Relaxed structures from a DFT study of O on an inner site of N in free-standing monolayer WSi2N4

They can include metastable forms and reference structures, such as a clean host or a free molecule. Learned potentials proposed many of the starting structures, and made any amorphous part.

A slab (N143OSi72W36, net moment 1 μB), relaxed in r2SCAN+rVV10:
252
Lattice="17.354 0 0 -8.677 15.029 0 0 0 23" pbc="T T F"
N 1.443 0.837 8.032
N 4.338 0.835 8.023
N 7.231 0.835 8.023
N 10.123 0.835 8.023
N 13.016 0.835 8.024
N 15.91 0.837 8.031
N 0 3.337 8.032
N 2.893 3.341 8.021
N 5.785 3.34 8.023
N 8.677 3.34 8.023
N 11.569 3.34 8.024
N 14.461 3.34 8.021
N -1.446 5.844 8.024
N 1.446 5.844 8.023
N 4.339 5.845 8.023
N 7.231 5.845 8.023
N 10.123 5.845 8.023
N 13.015 5.844 8.024
N -2.893 8.349 8.023
N 0 8.349 8.024
N 2.892 8.35 8.023
N 5.784 8.35 8.023
N 8.677 8.349 8.023
N 11.569 8.349 8.023
N -4.339 10.854 8.023
N -1.447 10.854 8.023
N 1.446 10.854 8.023
N 4.338 10.855 8.023
N 7.23 10.854 8.023
N 10.123 10.854 8.024
N -5.786 13.359 8.023
N -2.893 13.36 8.024
N 0 13.359 8.023
N 2.893 13.36 8.024
N 5.785 13.36 8.024
N 8.677 13.358 8.021
Si 0 1.67 8.534
Si 2.894 1.671 8.512
Si 5.786 1.671 8.517
Si 8.677 1.67 8.517
Si 11.568 1.671 8.517
Si 14.46 1.671 8.51
Si -1.448 4.175 8.511
Si 1.448 4.176 8.512
Si 4.341 4.176 8.517
Si 7.231 4.175 8.517
Si 10.122 4.175 8.518
Si 13.013 4.176 8.518
Si -2.894 6.68 8.518
Si 0 6.68 8.518
Si 2.893 6.681 8.517
Si 5.785 6.68 8.518
Si 8.677 6.68 8.517
Si 11.568 6.68 8.517
Si -4.339 9.184 8.517
Si -1.447 9.185 8.517
Si 1.446 9.185 8.517
Si 4.339 9.184 8.517
Si 7.231 9.183 8.517
Si 10.123 9.183 8.517
Si -5.785 11.688 8.517
Si -2.893 11.689 8.517
Si 0 11.689 8.517
Si 2.892 11.689 8.517
Si 5.784 11.688 8.517
Si 8.677 11.687 8.517
Si -7.231 14.192 8.511
Si -4.338 14.194 8.517
Si -1.446 14.194 8.517
Si 1.446 14.194 8.517
Si 4.338 14.194 8.518
Si 7.231 14.192 8.511
N 2.895 1.675 10.248
N 14.464 1.679 10.248
N -1.452 4.169 10.248
N 1.453 4.174 10.249
N -0.001 11.689 10.25
N -7.237 14.192 10.248
N 7.238 14.19 10.248
N -0.003 1.67 10.275
N 5.785 1.672 10.251
N 8.676 1.67 10.25
N 11.57 1.669 10.251
N 4.338 4.176 10.251
N 7.232 4.174 10.251
N 10.124 4.176 10.251
N 13.013 4.174 10.252
N -2.893 6.68 10.251
N -0.002 6.675 10.251
N 2.894 6.679 10.251
N 5.785 6.681 10.251
N 8.676 6.679 10.251
N 11.569 6.678 10.251
N -4.34 9.184 10.25
N -1.446 9.183 10.25
N 1.446 9.185 10.251
N 4.337 9.185 10.25
N 7.231 9.183 10.251
N 10.123 9.185 10.251
N -5.785 11.688 10.251
N -2.893 11.69 10.25
N 2.893 11.689 10.25
N 5.785 11.69 10.25
N 8.674 11.689 10.251
N -4.344 14.196 10.251
N -1.446 14.193 10.251
N 1.447 14.196 10.25
N 4.341 14.196 10.251
W 2.887 0.002 11.498
W 5.784 0 11.498
W 8.677 0 11.499
W 11.569 0.001 11.499
W 14.465 0.003 11.499
W 1.466 2.517 11.49
W 4.342 2.506 11.5
W 7.232 2.505 11.499
W 10.122 2.505 11.5
W 13.012 2.504 11.501
W 15.885 2.517 11.495
W -2.895 5.011 11.501
W -0.002 5.005 11.498
W 2.895 5.013 11.5
W 5.786 5.011 11.5
W 8.677 5.01 11.5
W 11.568 5.011 11.5
W -4.34 7.515 11.5
W -1.446 7.514 11.499
W 1.446 7.515 11.499
W 4.339 7.516 11.5
W 7.231 7.514 11.5
W 10.123 7.514 11.5
W -5.785 10.018 11.499
W -2.893 10.019 11.499
W -0.001 10.02 11.499
W 2.892 10.02 11.499
W 5.784 10.019 11.5
W 8.677 10.018 11.5
W -4.338 12.525 11.498
W -1.446 12.524 11.499
W 1.446 12.524 11.499
W 4.339 12.523 11.499
W 7.228 12.521 11.501
W 10.122 12.521 11.501
W 8.676 15.004 11.493
N 2.891 1.672 12.745
N 5.785 1.671 12.748
N 8.676 1.669 12.749
N 11.57 1.668 12.749
N 14.466 1.673 12.75
N -1.447 4.17 12.749
N 1.448 4.173 12.745
N 4.337 4.175 12.75
N 7.232 4.174 12.749
N 10.123 4.176 12.75
N -2.892 6.681 12.748
N -0.002 6.675 12.746
N 2.893 6.679 12.748
N 5.785 6.681 12.749
N 8.676 6.679 12.75
N 11.57 6.679 12.749
N -4.34 9.184 12.749
N -1.446 9.183 12.748
N 1.446 9.185 12.748
N 4.337 9.185 12.749
N 7.231 9.184 12.749
N 10.123 9.185 12.749
N -5.784 11.688 12.748
N -2.893 11.691 12.747
N -0.001 11.689 12.748
N 2.893 11.689 12.748
N 5.784 11.69 12.749
N 8.674 11.689 12.75
N -7.235 14.195 12.747
N -4.345 14.196 12.746
N -1.446 14.193 12.747
N 1.447 14.195 12.748
N 4.34 14.196 12.747
N 7.235 14.195 12.748
O -0.01 1.668 12.818
N 13.013 4.174 12.75
Si 2.902 1.676 14.476
Si 5.787 1.671 14.48
Si 8.676 1.67 14.481
Si 11.565 1.671 14.482
Si 14.451 1.674 14.482
Si -1.456 4.182 14.481
Si 1.455 4.181 14.477
Si 4.343 4.178 14.482
Si 7.232 4.176 14.482
Si 10.121 4.176 14.482
Si 13.009 4.178 14.483
Si -2.895 6.682 14.481
Si 0 6.682 14.478
Si 2.894 6.682 14.481
Si 5.786 6.681 14.482
Si 8.677 6.68 14.482
Si 11.567 6.681 14.482
Si -4.339 9.184 14.481
Si -1.447 9.185 14.48
Si 1.446 9.185 14.48
Si 4.338 9.184 14.481
Si 7.23 9.183 14.482
Si 10.123 9.183 14.482
Si -5.784 11.686 14.48
Si -2.892 11.689 14.479
Si -0.001 11.689 14.48
Si 2.891 11.689 14.48
Si 5.783 11.686 14.482
Si 8.676 11.683 14.482
Si -7.231 14.182 14.479
Si -4.337 14.193 14.477
Si -1.446 14.194 14.479
Si 1.445 14.194 14.48
Si 4.336 14.193 14.479
Si 7.229 14.183 14.481
Si -0.001 1.67 14.552
N 1.443 0.837 14.959
N 4.337 0.835 14.974
N 7.23 0.835 14.976
N 10.122 0.835 14.977
N 13.015 0.835 14.976
N 15.909 0.836 14.965
N 0 3.337 14.962
N 2.893 3.34 14.977
N 5.785 3.34 14.977
N 8.677 3.339 14.977
N 11.568 3.34 14.978
N 14.46 3.34 14.979
N -1.446 5.844 14.975
N 1.445 5.844 14.975
N 4.338 5.846 14.978
N 7.23 5.845 14.977
N 10.123 5.845 14.978
N 13.015 5.845 14.977
N -2.893 8.35 14.976
N -0.001 8.349 14.975
N 2.891 8.35 14.976
N 5.784 8.35 14.977
N 8.677 8.349 14.978
N 11.569 8.35 14.977
N -4.339 10.855 14.976
N -1.447 10.854 14.975
N 1.445 10.854 14.976
N 4.338 10.854 14.977
N 7.23 10.854 14.978
N 10.123 10.854 14.977
N -5.786 13.36 14.974
N -2.894 13.36 14.974
N -0.001 13.359 14.976
N 2.892 13.359 14.975
N 5.784 13.36 14.976
N 8.676 13.358 14.978

A slab (N143OSi72W36, net moment 1 μB), relaxed in HSE06:
252
Lattice="17.3367 0 0 -8.6683 15.014 0 0 0 23" pbc="T T F"
N 1.447 0.833 7.72
N 4.335 0.834 7.733
N 7.224 0.835 7.737
N 10.113 0.835 7.737
N 13.001 0.834 7.734
N 15.889 0.833 7.72
N 0 3.34 7.72
N 2.891 3.337 7.73
N 5.779 3.337 7.737
N 8.668 3.337 7.738
N 11.557 3.337 7.737
N 14.446 3.337 7.73
N -1.445 5.84 7.733
N 1.445 5.84 7.733
N 4.335 5.839 7.737
N 7.224 5.839 7.737
N 10.113 5.839 7.738
N 13.002 5.839 7.737
N -2.89 8.341 7.736
N 0 8.341 7.735
N 2.89 8.341 7.736
N 5.779 8.341 7.737
N 8.668 8.341 7.737
N 11.557 8.341 7.737
N -4.335 10.843 7.736
N -1.445 10.843 7.735
N 1.445 10.843 7.735
N 4.335 10.843 7.737
N 7.224 10.843 7.737
N 10.112 10.843 7.737
N -5.778 13.345 7.733
N -2.889 13.346 7.735
N 0 13.346 7.735
N 2.889 13.346 7.735
N 5.778 13.345 7.733
N 8.668 13.344 7.73
Si 0 1.668 8.202
Si 2.89 1.669 8.22
Si 5.779 1.669 8.23
Si 8.668 1.669 8.23
Si 11.557 1.669 8.23
Si 14.446 1.669 8.22
Si -1.445 4.171 8.22
Si 1.445 4.171 8.22
Si 4.334 4.171 8.23
Si 7.224 4.171 8.231
Si 10.113 4.171 8.231
Si 13.002 4.171 8.23
Si -2.89 6.673 8.23
Si 0 6.673 8.227
Si 2.89 6.673 8.23
Si 5.779 6.673 8.231
Si 8.668 6.673 8.231
Si 11.557 6.673 8.231
Si -4.335 9.175 8.23
Si -1.445 9.175 8.229
Si 1.445 9.175 8.229
Si 4.334 9.175 8.23
Si 7.224 9.175 8.231
Si 10.113 9.175 8.231
Si -5.779 11.677 8.229
Si -2.89 11.678 8.229
Si 0 11.678 8.229
Si 2.889 11.678 8.229
Si 5.779 11.677 8.23
Si 8.668 11.677 8.23
Si -7.224 14.179 8.22
Si -4.334 14.18 8.227
Si -1.445 14.18 8.229
Si 1.445 14.18 8.229
Si 4.334 14.18 8.228
Si 7.223 14.179 8.22
N 0 1.668 9.932
N 2.886 1.673 9.955
N 5.776 1.67 9.963
N 8.668 1.669 9.963
N 11.561 1.67 9.963
N 14.45 1.673 9.956
N -1.447 4.165 9.955
N 1.447 4.165 9.955
N 4.332 4.169 9.964
N 7.222 4.171 9.965
N 10.114 4.171 9.965
N 13.005 4.169 9.965
N -2.889 6.669 9.963
N 0 6.67 9.96
N 2.889 6.669 9.963
N 5.779 6.672 9.964
N 8.668 6.673 9.965
N 11.558 6.672 9.965
N -4.335 9.175 9.963
N -1.445 9.174 9.962
N 1.445 9.174 9.962
N 4.335 9.175 9.963
N 7.224 9.176 9.964
N 10.112 9.176 9.964
N -5.782 11.68 9.963
N -2.89 11.678 9.962
N 0 11.678 9.962
N 2.89 11.678 9.962
N 5.781 11.68 9.963
N 8.668 11.68 9.964
N -7.23 14.181 9.955
N -4.336 14.181 9.96
N -1.445 14.181 9.962
N 1.445 14.181 9.962
N 4.336 14.181 9.961
N 7.229 14.181 9.956
W 0 0.009 11.183
W 2.884 0.003 11.201
W 5.777 0.001 11.203
W 8.668 0 11.204
W 11.56 0.001 11.204
W 14.453 0.004 11.201
W -1.437 2.498 11.183
W 1.437 2.498 11.183
W 4.328 2.502 11.207
W 7.222 2.502 11.205
W 10.114 2.502 11.205
W 13.008 2.502 11.207
W -2.886 5 11.207
W 0 4.998 11.2
W 2.886 5 11.207
W 5.777 5.003 11.207
W 8.668 5.004 11.207
W 11.56 5.003 11.207
W -4.334 7.506 11.205
W -1.445 7.505 11.203
W 1.444 7.505 11.203
W 4.333 7.506 11.205
W 7.223 7.507 11.207
W 10.113 7.507 11.207
W -5.78 10.011 11.205
W -2.89 10.009 11.204
W 0 10.009 11.204
W 2.89 10.009 11.204
W 5.78 10.011 11.205
W 8.668 10.012 11.207
W -7.226 12.517 11.207
W -4.336 12.513 11.203
W -1.445 12.512 11.204
W 1.445 12.512 11.204
W 4.336 12.513 11.203
W 7.226 12.517 11.207
O 0 1.669 12.367
N 2.864 1.666 12.447
N 5.776 1.669 12.445
N 8.668 1.668 12.446
N 11.56 1.669 12.445
N 14.473 1.666 12.448
N -1.43 4.149 12.447
N 1.43 4.149 12.447
N 4.329 4.168 12.449
N 7.222 4.17 12.448
N 10.114 4.17 12.448
N 13.007 4.168 12.45
N -2.889 6.671 12.445
N 0 6.668 12.442
N 2.888 6.671 12.445
N 5.777 6.672 12.448
N 8.668 6.673 12.449
N 11.559 6.672 12.448
N -4.334 9.175 12.446
N -1.445 9.174 12.445
N 1.444 9.174 12.445
N 4.334 9.175 12.446
N 7.223 9.177 12.448
N 10.113 9.177 12.448
N -5.781 11.68 12.445
N -2.891 11.678 12.445
N 0 11.678 12.445
N 2.891 11.678 12.445
N 5.78 11.68 12.445
N 8.668 11.684 12.449
N -7.235 14.204 12.447
N -4.338 14.182 12.442
N -1.446 14.181 12.445
N 1.446 14.181 12.445
N 4.338 14.182 12.443
N 7.235 14.204 12.447
Si 2.865 1.667 14.183
Si 5.773 1.668 14.179
Si 8.668 1.668 14.181
Si 11.563 1.668 14.179
Si 14.471 1.667 14.184
Si -1.432 4.149 14.183
Si 1.431 4.149 14.183
Si 4.329 4.167 14.184
Si 7.222 4.17 14.182
Si 10.115 4.17 14.183
Si 13.008 4.167 14.185
Si -2.887 6.668 14.179
Si 0 6.666 14.177
Si 2.886 6.668 14.179
Si 5.777 6.672 14.182
Si 8.668 6.673 14.183
Si 11.559 6.672 14.182
Si -4.334 9.175 14.18
Si -1.445 9.173 14.179
Si 1.444 9.173 14.179
Si 4.334 9.175 14.181
Si 7.224 9.177 14.182
Si 10.113 9.177 14.182
Si -5.781 11.682 14.179
Si -2.891 11.679 14.179
Si 0 11.678 14.179
Si 2.891 11.679 14.179
Si 5.781 11.683 14.179
Si 8.668 11.684 14.184
Si -7.235 14.202 14.183
Si -4.34 14.184 14.177
Si -1.447 14.181 14.179
Si 1.446 14.181 14.18
Si 4.34 14.184 14.178
Si 7.235 14.202 14.184
N 1.456 0.828 14.744
N 4.327 0.838 14.662
N 7.221 0.835 14.672
N 10.115 0.835 14.672
N 13.009 0.838 14.663
N 15.879 0.827 14.746
N 0 3.349 14.744
N 2.883 3.333 14.678
N 5.776 3.336 14.674
N 8.668 3.336 14.674
N 11.56 3.336 14.674
N 14.453 3.333 14.679
N -1.445 5.83 14.662
N 1.444 5.83 14.661
N 4.332 5.837 14.674
N 7.223 5.838 14.675
N 10.113 5.838 14.675
N 13.004 5.837 14.674
N -2.889 8.339 14.671
N 0 8.337 14.67
N 2.889 8.339 14.671
N 5.779 8.341 14.674
N 8.668 8.342 14.675
N 11.558 8.341 14.674
N -4.336 10.845 14.671
N -1.446 10.843 14.671
N 1.445 10.843 14.671
N 4.336 10.845 14.672
N 7.224 10.846 14.674
N 10.112 10.846 14.673
N -2.893 13.348 14.67
N 0 13.347 14.671
N 2.893 13.348 14.67
N -5.786 13.35 14.661
N 5.786 13.35 14.662
N 8.668 13.353 14.678
Si 0 1.668 15.28

A slab (N143OSi72W36, charge -1), relaxed in r2SCAN+rVV10:
252
Lattice="17.354 0 0 -8.677 15.029 0 0 0 23" pbc="T T F"
N 1.448 0.834 7.519
N 4.338 0.835 7.532
N 7.23 0.836 7.532
N 10.123 0.836 7.532
N 13.015 0.835 7.532
N 15.905 0.834 7.52
N 0 3.343 7.519
N 2.893 3.34 7.528
N 5.784 3.34 7.533
N 8.677 3.34 7.532
N 11.569 3.34 7.533
N 14.461 3.34 7.529
N -1.447 5.845 7.532
N 1.446 5.845 7.532
N 4.338 5.844 7.533
N 7.231 5.845 7.532
N 10.123 5.845 7.532
N 13.015 5.844 7.533
N -2.893 8.349 7.532
N 0 8.349 7.532
N 2.892 8.349 7.532
N 5.785 8.349 7.532
N 8.677 8.35 7.532
N 11.569 8.349 7.532
N -4.339 10.855 7.532
N -1.447 10.854 7.532
N 1.446 10.854 7.532
N 4.339 10.855 7.532
N 7.231 10.855 7.533
N 10.122 10.855 7.533
N -5.785 13.359 7.532
N -2.893 13.359 7.532
N 0 13.36 7.532
N 2.892 13.359 7.532
N 5.784 13.359 7.532
N 8.677 13.359 7.529
Si 0 1.67 8.013
Si 2.891 1.67 8.029
Si 5.783 1.67 8.034
Si 8.677 1.67 8.033
Si 11.57 1.67 8.034
Si 14.462 1.67 8.029
Si -1.446 4.174 8.029
Si 1.446 4.174 8.028
Si 4.337 4.175 8.035
Si 7.23 4.175 8.033
Si 10.123 4.175 8.033
Si 13.016 4.175 8.035
Si -2.892 6.679 8.034
Si 0 6.679 8.034
Si 2.892 6.679 8.034
Si 5.784 6.679 8.033
Si 8.677 6.68 8.032
Si 11.569 6.679 8.033
Si -4.339 9.185 8.033
Si -1.447 9.184 8.033
Si 1.446 9.184 8.033
Si 4.338 9.185 8.033
Si 7.231 9.185 8.033
Si 10.123 9.185 8.033
Si -5.786 11.69 8.034
Si -2.893 11.69 8.033
Si 0 11.689 8.032
Si 2.892 11.69 8.033
Si 5.785 11.69 8.034
Si 8.677 11.69 8.035
Si -7.232 14.195 8.029
Si -4.34 14.195 8.034
Si -1.447 14.194 8.033
Si 1.446 14.194 8.033
Si 4.339 14.195 8.034
Si 7.231 14.195 8.029
N 0 1.67 9.737
N 2.887 1.675 9.76
N 5.781 1.671 9.764
N 8.677 1.67 9.763
N 11.572 1.671 9.764
N 14.466 1.675 9.76
N -1.448 4.168 9.76
N 1.448 4.168 9.76
N 4.336 4.173 9.765
N 7.229 4.175 9.763
N 10.124 4.175 9.763
N 13.018 4.173 9.765
N -2.892 6.676 9.764
N 0 6.677 9.763
N 2.891 6.676 9.764
N 5.784 6.679 9.763
N 8.677 6.68 9.763
N 11.569 6.679 9.763
N -4.339 9.185 9.763
N -1.446 9.184 9.763
N 1.446 9.184 9.763
N 4.338 9.185 9.763
N 7.231 9.185 9.763
N 10.122 9.185 9.763
N -5.787 11.692 9.764
N -2.893 11.69 9.763
N 0 11.689 9.763
N 2.893 11.69 9.763
N 5.787 11.692 9.764
N 8.677 11.693 9.765
N -7.238 14.196 9.76
N -4.342 14.196 9.763
N -1.447 14.195 9.763
N 1.447 14.195 9.763
N 4.341 14.196 9.763
N 7.237 14.196 9.76
W 0 0.01 11.001
W 2.885 0.005 11.016
W 5.781 0.001 11.014
W 8.677 0.001 11.014
W 11.572 0.001 11.014
W 14.469 0.004 11.016
W -1.438 2.5 11.001
W 1.437 2.5 11.001
W 4.331 2.504 11.018
W 7.229 2.505 11.013
W 10.125 2.505 11.013
W 13.023 2.504 11.018
W -2.888 5.004 11.018
W 0 5.001 11.016
W 2.887 5.004 11.018
W 5.782 5.008 11.015
W 8.677 5.01 11.014
W 11.572 5.008 11.015
W -4.338 7.513 11.013
W -1.446 7.511 11.014
W 1.445 7.511 11.014
W 4.337 7.513 11.013
W 7.23 7.515 11.014
W 10.123 7.515 11.014
W -5.786 10.021 11.013
W -2.893 10.019 11.014
W 0 10.019 11.014
W 2.892 10.019 11.014
W 5.785 10.021 11.013
W 8.677 10.023 11.015
W -7.234 12.531 11.018
W -4.341 12.526 11.014
W -1.447 12.525 11.014
W 1.447 12.525 11.014
W 4.341 12.526 11.014
W 7.233 12.531 11.018
O 0 1.67 12.187
N 2.869 1.669 12.27
N 5.783 1.671 12.262
N 8.677 1.671 12.263
N 11.57 1.671 12.262
N 14.484 1.669 12.27
N -1.434 4.156 12.269
N 1.434 4.156 12.27
N 4.334 4.173 12.267
N 7.23 4.175 12.264
N 10.123 4.175 12.264
N 13.019 4.173 12.267
N -2.893 6.678 12.262
N 0 6.676 12.262
N 2.893 6.678 12.262
N 5.784 6.679 12.264
N 8.677 6.68 12.264
N 11.57 6.679 12.264
N -4.34 9.184 12.263
N -1.447 9.183 12.264
N 1.446 9.183 12.264
N 4.339 9.184 12.263
N 7.231 9.185 12.264
N 10.123 9.185 12.264
N -5.787 11.689 12.262
N -2.894 11.69 12.264
N 0 11.689 12.264
N 2.893 11.69 12.264
N 5.786 11.689 12.262
N 8.677 11.694 12.267
N -7.242 14.214 12.27
N -4.342 14.196 12.262
N -1.447 14.195 12.264
N 1.447 14.195 12.264
N 4.341 14.196 12.262
N 7.241 14.214 12.27
Si 2.836 1.656 14.022
Si 5.772 1.669 13.998
Si 8.677 1.67 13.998
Si 11.581 1.669 13.998
Si 14.518 1.657 14.023
Si -1.406 4.133 14.023
Si 1.406 4.133 14.022
Si 4.321 4.165 14.005
Si 7.226 4.173 13.999
Si 10.127 4.173 13.999
Si 13.032 4.165 14.005
Si -2.886 6.67 13.998
Si 0 6.664 14.002
Si 2.885 6.67 13.998
Si 5.78 6.677 13.999
Si 8.677 6.68 13.998
Si 11.573 6.677 13.999
Si -4.338 9.185 13.998
Si -1.446 9.18 13.999
Si 1.445 9.18 13.999
Si 4.338 9.185 13.998
Si 7.231 9.189 13.999
Si 10.122 9.189 13.999
Si -5.79 11.7 13.998
Si -2.896 11.692 13.999
Si 0 11.689 13.998
Si 2.896 11.692 13.999
Si 5.789 11.7 13.998
Si 8.677 11.709 14.005
Si -7.248 14.25 14.023
Si -4.353 14.202 14.002
Si -1.451 14.196 13.999
Si 1.45 14.196 13.999
Si 4.352 14.202 14.002
Si 7.247 14.25 14.022
N 4.335 0.841 14.482
N 7.229 0.837 14.491
N 10.124 0.837 14.491
N 13.019 0.841 14.482
N 2.885 3.336 14.498
N 5.781 3.341 14.492
N 8.677 3.341 14.492
N 11.572 3.341 14.492
N 14.469 3.336 14.499
N -1.45 5.839 14.482
N 1.449 5.839 14.482
N 4.337 5.842 14.492
N 7.23 5.845 14.493
N 10.123 5.845 14.493
N 13.016 5.842 14.492
N -2.894 8.347 14.491
N 0 8.345 14.491
N 2.893 8.347 14.491
N 5.785 8.349 14.492
N 11.568 8.349 14.492
N 8.677 8.35 14.493
N -4.341 10.855 14.491
N -1.448 10.854 14.492
N 1.447 10.854 14.492
N 4.341 10.855 14.491
N 7.233 10.857 14.492
N 10.121 10.857 14.492
N -5.792 13.36 14.482
N -2.896 13.361 14.491
N 0 13.361 14.492
N 2.896 13.361 14.491
N 5.791 13.36 14.482
N 8.677 13.368 14.498
N 1.46 0.827 14.584
N 15.893 0.827 14.585
N 0 3.356 14.584
Si 0 1.67 15.481

A slab (N143OSi72W36, charge -1), relaxed in HSE06:
252
Lattice="17.3367 0 0 -8.6683 15.014 0 0 0 23" pbc="T T F"
N 1.447 0.833 7.522
N 4.334 0.834 7.535
N 7.223 0.835 7.536
N 10.113 0.835 7.536
N 13.002 0.834 7.535
N 15.889 0.833 7.523
N 0 3.339 7.522
N 2.89 3.337 7.532
N 5.778 3.337 7.536
N 8.668 3.337 7.536
N 11.558 3.337 7.537
N 14.446 3.337 7.532
N -1.445 5.839 7.535
N 1.445 5.839 7.534
N 4.334 5.838 7.536
N 7.224 5.839 7.535
N 10.113 5.839 7.535
N 13.002 5.838 7.536
N -2.89 8.341 7.536
N 0 8.341 7.535
N 2.89 8.341 7.536
N 5.779 8.341 7.535
N 8.668 8.341 7.535
N 11.557 8.341 7.536
N -4.335 10.844 7.536
N -1.445 10.843 7.535
N 1.445 10.844 7.535
N 4.335 10.844 7.536
N 7.224 10.844 7.536
N 10.112 10.844 7.536
N -5.779 13.346 7.535
N -2.89 13.346 7.535
N 0 13.346 7.536
N 2.89 13.346 7.536
N 5.779 13.346 7.535
N 8.668 13.345 7.532
Si 0 1.668 8.016
Si 2.889 1.668 8.032
Si 5.778 1.668 8.038
Si 8.668 1.668 8.037
Si 11.558 1.668 8.038
Si 14.448 1.668 8.033
Si -1.445 4.17 8.032
Si 1.444 4.17 8.032
Si 4.333 4.17 8.039
Si 7.223 4.171 8.037
Si 10.113 4.171 8.037
Si 13.003 4.17 8.039
Si -2.889 6.672 8.038
Si 0 6.672 8.037
Si 2.889 6.672 8.038
Si 5.779 6.673 8.036
Si 8.668 6.673 8.036
Si 11.558 6.673 8.037
Si -4.334 9.175 8.036
Si -1.445 9.175 8.036
Si 1.445 9.175 8.036
Si 4.334 9.175 8.036
Si 7.224 9.176 8.036
Si 10.113 9.176 8.037
Si -5.78 11.678 8.038
Si -2.89 11.678 8.037
Si 0 11.678 8.036
Si 2.89 11.678 8.037
Si 5.779 11.678 8.038
Si 8.668 11.679 8.039
Si -7.224 14.181 8.032
Si -4.335 14.18 8.038
Si -1.445 14.18 8.037
Si 1.445 14.18 8.037
Si 4.335 14.18 8.038
Si 7.224 14.181 8.033
N 0 1.668 9.739
N 2.885 1.673 9.763
N 5.775 1.669 9.767
N 8.668 1.668 9.766
N 11.561 1.669 9.767
N 14.451 1.673 9.763
N -1.447 4.164 9.763
N 1.447 4.164 9.762
N 4.331 4.169 9.768
N 7.222 4.171 9.766
N 10.114 4.171 9.766
N 13.005 4.169 9.769
N -2.889 6.669 9.767
N 0 6.67 9.766
N 2.888 6.669 9.767
N 5.778 6.672 9.766
N 8.668 6.673 9.766
N 11.558 6.672 9.766
N -4.334 9.175 9.766
N -1.445 9.175 9.766
N 1.445 9.174 9.766
N 4.334 9.175 9.766
N 7.224 9.176 9.766
N 10.112 9.176 9.766
N -5.781 11.68 9.767
N -2.89 11.678 9.766
N 0 11.678 9.766
N 2.89 11.678 9.766
N 5.781 11.681 9.767
N 8.668 11.681 9.768
N -7.23 14.182 9.763
N -4.337 14.182 9.767
N -1.446 14.18 9.766
N 1.445 14.18 9.767
N 4.337 14.182 9.767
N 7.23 14.182 9.763
W 0 0.01 10.994
W 2.882 0.004 11.011
W 5.776 0.001 11.009
W 8.668 0.001 11.009
W 11.561 0.001 11.009
W 14.455 0.005 11.012
W -1.437 2.498 10.994
W 1.436 2.498 10.994
W 4.327 2.501 11.013
W 7.222 2.503 11.008
W 10.115 2.503 11.008
W 13.01 2.501 11.014
W -2.885 4.999 11.013
W 0 4.996 11.01
W 2.885 4.999 11.013
W 5.776 5.003 11.01
W 8.668 5.004 11.009
W 11.56 5.003 11.01
W -4.334 7.505 11.008
W -1.444 7.504 11.008
W 1.444 7.504 11.008
W 4.333 7.506 11.008
W 7.223 7.507 11.009
W 10.113 7.507 11.009
W -5.78 10.011 11.008
W -2.89 10.009 11.008
W 0 10.009 11.008
W 2.89 10.009 11.008
W 5.78 10.011 11.008
W 8.668 10.013 11.01
W -7.226 12.519 11.013
W -4.337 12.514 11.009
W -1.446 12.512 11.009
W 1.445 12.512 11.009
W 4.337 12.514 11.009
W 7.226 12.519 11.013
O 0 1.669 12.167
N 5.778 1.67 12.248
N 8.668 1.669 12.249
N 11.558 1.67 12.249
N -2.89 6.672 12.248
N 0 6.67 12.248
N 2.89 6.672 12.248
N 5.778 6.673 12.25
N -4.335 9.175 12.249
N -1.445 9.174 12.249
N 1.445 9.174 12.249
N 4.335 9.175 12.249
N 7.224 9.176 12.25
N 10.113 9.176 12.25
N -5.781 11.677 12.248
N -2.891 11.678 12.25
N 0 11.678 12.25
N 2.89 11.678 12.25
N 5.78 11.677 12.248
N -4.337 14.182 12.248
N -1.446 14.181 12.25
N 1.445 14.181 12.25
N 4.337 14.182 12.249
N 2.867 1.667 12.256
N 14.47 1.668 12.257
N -1.432 4.151 12.256
N 1.432 4.151 12.256
N 4.33 4.169 12.253
N 7.223 4.17 12.25
N 10.113 4.17 12.25
N 13.006 4.169 12.253
N 8.668 6.673 12.25
N 11.558 6.673 12.25
N 8.668 11.682 12.253
N -7.235 14.2 12.256
N 7.235 14.2 12.256
Si 2.833 1.654 14.01
Si 5.767 1.667 13.984
Si 8.668 1.668 13.984
Si 11.569 1.667 13.984
Si 14.503 1.654 14.011
Si -1.404 4.129 14.009
Si 1.404 4.129 14.009
Si 4.317 4.161 13.99
Si 7.219 4.169 13.984
Si 10.117 4.169 13.984
Si 13.019 4.161 13.99
Si -2.883 6.664 13.983
Si 0 6.657 13.987
Si 2.882 6.663 13.983
Si 5.775 6.67 13.984
Si 8.668 6.673 13.984
Si 11.562 6.67 13.984
Si -4.334 9.175 13.983
Si -1.444 9.171 13.984
Si 1.444 9.171 13.984
Si 4.334 9.175 13.983
Si 7.224 9.18 13.984
Si 10.112 9.18 13.984
Si -5.784 11.688 13.983
Si -2.893 11.68 13.984
Si 0 11.677 13.984
Si 2.893 11.68 13.984
Si 5.783 11.688 13.983
Si 8.668 11.697 13.989
Si -7.239 14.235 14.009
Si -4.348 14.188 13.988
Si -1.449 14.182 13.984
Si 1.449 14.182 13.985
Si 4.347 14.188 13.989
Si 7.239 14.236 14.01
N 4.331 0.839 14.468
N 7.222 0.836 14.477
N 10.114 0.836 14.477
N 13.005 0.839 14.469
N 2.882 3.333 14.484
N 5.776 3.337 14.478
N 8.668 3.337 14.478
N 11.561 3.337 14.478
N 14.454 3.332 14.485
N -1.448 5.833 14.467
N 1.448 5.833 14.467
N 4.333 5.836 14.478
N 7.223 5.839 14.479
N 10.113 5.839 14.479
N 13.003 5.836 14.478
N -2.891 8.339 14.476
N 0 8.337 14.476
N 2.89 8.339 14.476
N 5.78 8.341 14.478
N 8.668 8.342 14.478
N 11.557 8.341 14.478
N -4.337 10.843 14.477
N -1.446 10.843 14.478
N 1.446 10.843 14.478
N 4.337 10.843 14.477
N 7.226 10.846 14.477
N 10.111 10.846 14.477
N -5.785 13.345 14.467
N -2.893 13.348 14.477
N 0 13.347 14.478
N 2.893 13.347 14.477
N 5.785 13.346 14.468
N 8.668 13.354 14.484
N 1.462 0.824 14.576
N 15.874 0.824 14.579
N 0 3.356 14.577
Si 0 1.667 15.478
